Relaxed structures: Fm-3m AgBr(100) on P-3m1 La2O2S(0001)

5 cells of AgBr(100) on 6 of La2O2S(0001), with [011] along [11-20]; the film is strained by +3.5% and −0.4% in the plane and −1.2% along its normal. The learned potential PET-MAD placed the film on the substrate, for up to three pairs of terminations. DFT then relaxed up to 6 Å on each side of the interface, with the rest of the substrate held and the rest of the film rigid, and the same atoms of each slab alone.

The interface (40 Ag, 40 Br, 36 La, 36 O and 18 S atoms), relaxed in r2SCAN+rVV10:
170
Lattice="4.0424 0 0 0 21.005 0 0 0 56" pbc="T T F"
O 4.037 2.33 7.263
O 2.016 5.831 7.263
O 4.037 9.332 7.263
O 2.016 12.833 7.263
O 4.037 16.334 7.263
O 2.016 19.834 7.263
La 2.015 1.164 7.831
La 4.036 4.665 7.831
La 2.015 8.166 7.831
La 4.036 11.666 7.831
La 2.015 15.167 7.831
La 4.036 18.668 7.831
S 4.037 0 9.799
S 2.016 3.501 9.799
S 4.037 7.002 9.799
S 2.016 10.503 9.799
S 4.037 14.004 9.799
S 2.016 17.505 9.799
La 4.035 2.331 11.756
La 2.014 5.832 11.756
La 4.035 9.332 11.756
La 2.014 12.833 11.756
La 4.035 16.334 11.756
La 2.014 19.835 11.756
O 2.021 1.167 12.388
O 0 4.668 12.388
O 2.021 8.169 12.388
O 0 11.669 12.388
O 2.021 15.17 12.388
O 0 18.671 12.388
O 0 2.334 14.168
O 2.021 5.835 14.168
O 0 9.336 14.168
O 2.021 12.836 14.168
O 0 16.337 14.168
O 2.021 19.838 14.168
La 2.021 1.167 14.802
La 0 4.668 14.802
La 2.021 8.169 14.802
La 0 11.669 14.802
La 2.021 15.17 14.802
La 0 18.671 14.802
S 0 0 16.744
S 2.021 3.501 16.744
S 0 7.002 16.744
S 2.021 10.502 16.744
S 0 14.003 16.744
S 2.021 17.504 16.744
La 0 2.334 18.685
La 2.021 5.835 18.685
La 0 9.336 18.685
La 2.021 12.836 18.685
La 0 16.337 18.685
La 2.021 19.838 18.685
O 2.021 1.167 19.319
O 0 4.668 19.319
O 2.021 8.169 19.319
O 0 11.669 19.319
O 2.021 15.17 19.319
O 0 18.671 19.319
O 0 2.334 21.099
O 2.021 5.835 21.099
O 0 9.336 21.099
O 2.021 12.836 21.099
O 0 16.337 21.099
O 2.021 19.838 21.099
La 2.026 1.156 21.742
La 0.002 4.658 21.746
La 2.024 8.171 21.743
La 0.001 11.679 21.731
La 2.017 15.179 21.726
La 4.041 18.67 21.733
S 4.019 13.981 23.625
S 2.011 17.493 23.603
S 0.019 0.017 23.671
S 2.026 3.501 23.733
S 0.009 7.016 23.737
S 2.038 10.506 23.715
La 1.955 12.936 25.59
La 4.037 16.325 25.558
La 2.008 19.736 25.591
La 0.059 2.272 25.67
La 1.991 5.86 25.675
La 0.072 9.427 25.689
O 2.038 15.194 26.022
O 3.975 18.597 26.028
O 2.209 1.048 26.246
O 3.931 11.8 26.238
O 3.883 4.62 26.271
O 2.208 8.212 26.255
Ag 3.016 0.391 28.508
Ag 3.038 4.315 28.524
Ag 3.087 8.193 28.611
Ag 3.52 12.29 28.563
Br 0.176 14.932 28.683
Br 1.037 6.326 28.831
Br 1.442 10.378 28.755
Br 1.379 19.237 28.807
Br 0.908 2.354 28.858
Ag 2.254 16.75 28.995
Br 3.003 12.762 31.477
Ag 1.107 14.872 31.496
Br 3.148 0.222 31.575
Ag 1.1 2.296 31.646
Br 3.064 4.383 31.567
Ag 1.116 6.444 31.644
Br 3.216 8.548 31.571
Ag 1.091 10.635 31.584
Br 3.195 16.993 31.645
Ag 1.109 19.17 31.599
Ag 3.122 0.174 34.408
Br 1.101 2.275 34.408
Ag 3.122 4.375 34.408
Br 1.101 6.476 34.408
Ag 3.122 8.576 34.408
Br 1.101 10.677 34.408
Ag 3.122 12.777 34.408
Br 1.101 14.878 34.408
Ag 3.122 16.978 34.408
Br 1.101 19.079 34.408
Br 3.122 0.174 37.242
Ag 1.101 2.275 37.242
Br 3.122 4.375 37.242
Ag 1.101 6.476 37.242
Br 3.122 8.576 37.242
Ag 1.101 10.677 37.242
Br 3.122 12.777 37.242
Ag 1.101 14.878 37.242
Br 3.122 16.978 37.242
Ag 1.101 19.079 37.242
Ag 3.122 0.174 40.076
Br 1.101 2.275 40.076
Ag 3.122 4.375 40.076
Br 1.101 6.476 40.076
Ag 3.122 8.576 40.076
Br 1.101 10.677 40.076
Ag 3.122 12.777 40.076
Br 1.101 14.878 40.076
Ag 3.122 16.978 40.076
Br 1.101 19.079 40.076
Br 3.122 0.174 42.91
Ag 1.101 2.275 42.91
Br 3.122 4.375 42.91
Ag 1.101 6.476 42.91
Br 3.122 8.576 42.91
Ag 1.101 10.677 42.91
Br 3.122 12.777 42.91
Ag 1.101 14.878 42.91
Br 3.122 16.978 42.91
Ag 1.101 19.079 42.91
Br 1.108 2.287 45.691
Br 1.108 6.488 45.691
Br 1.108 10.689 45.691
Br 1.108 14.89 45.691
Br 1.108 19.091 45.691
Ag 3.134 0.186 45.871
Ag 3.134 4.387 45.871
Ag 3.134 8.588 45.871
Ag 3.134 12.789 45.871
Ag 3.134 16.99 45.871
Ag 1.104 2.29 48.448
Ag 1.104 6.491 48.448
Ag 1.104 10.692 48.448
Ag 1.104 14.893 48.448
Ag 1.104 19.094 48.448
Br 3.121 0.19 48.702
Br 3.121 4.391 48.702
Br 3.121 8.592 48.702
Br 3.121 12.793 48.702
Br 3.121 16.994 48.702

The strained slab of Fm-3m AgBr(100) alone (40 Ag and 40 Br atoms), relaxed in r2SCAN+rVV10:
80
Lattice="4.0424 0 0 0 21.005 0 0 0 33.6" pbc="T T F"
Br 1.712 1.952 6.746
Br 1.831 14.495 6.737
Br 0.383 18.732 6.723
Br 0.278 6.226 6.788
Br 0.549 10.18 6.771
Ag 2.304 8.028 7.206
Ag 3.75 3.648 7.298
Ag 2.382 20.407 7.323
Ag 2.454 11.933 7.36
Ag 3.879 16.171 7.353
Ag 1.046 2.244 9.616
Ag 0.992 6.436 9.572
Ag 1.148 14.794 9.636
Ag 1.048 19.026 9.618
Ag 1.118 10.567 9.685
Br 3.31 0.149 9.824
Br 2.844 4.354 9.836
Br 3.049 8.532 9.846
Br 3.373 12.732 9.816
Br 2.864 16.958 9.82
Ag 3.079 0.109 12.609
Br 1.058 2.21 12.609
Ag 3.079 4.31 12.609
Br 1.058 6.411 12.609
Ag 3.079 8.511 12.609
Br 1.058 10.612 12.609
Ag 3.079 12.712 12.609
Br 1.058 14.813 12.609
Ag 3.079 16.913 12.609
Br 1.058 19.014 12.609
Br 3.079 0.109 15.443
Ag 1.058 2.21 15.443
Br 3.079 4.31 15.443
Ag 1.058 6.411 15.443
Br 3.079 8.511 15.443
Ag 1.058 10.612 15.443
Br 3.079 12.712 15.443
Ag 1.058 14.813 15.443
Br 3.079 16.913 15.443
Ag 1.058 19.014 15.443
Ag 3.079 0.109 18.277
Br 1.058 2.21 18.277
Ag 3.079 4.31 18.277
Br 1.058 6.411 18.277
Ag 3.079 8.511 18.277
Br 1.058 10.612 18.277
Ag 3.079 12.712 18.277
Br 1.058 14.813 18.277
Ag 3.079 16.913 18.277
Br 1.058 19.014 18.277
Br 3.079 0.109 21.111
Ag 1.058 2.21 21.111
Br 3.079 4.31 21.111
Ag 1.058 6.411 21.111
Br 3.079 8.511 21.111
Ag 1.058 10.612 21.111
Br 3.079 12.712 21.111
Ag 1.058 14.813 21.111
Br 3.079 16.913 21.111
Ag 1.058 19.014 21.111
Br 1.064 2.222 23.893
Br 1.064 6.423 23.893
Br 1.064 10.624 23.893
Br 1.064 14.825 23.893
Br 1.064 19.026 23.893
Ag 3.09 0.121 24.073
Ag 3.09 4.322 24.073
Ag 3.09 8.523 24.073
Ag 3.09 12.724 24.073
Ag 3.09 16.925 24.073
Ag 1.061 2.225 26.649
Ag 1.061 6.426 26.649
Ag 1.061 10.627 26.649
Ag 1.061 14.828 26.649
Ag 1.061 19.029 26.649
Br 3.078 0.125 26.903
Br 3.078 4.326 26.903
Br 3.078 8.527 26.903
Br 3.078 12.728 26.903
Br 3.078 16.929 26.903
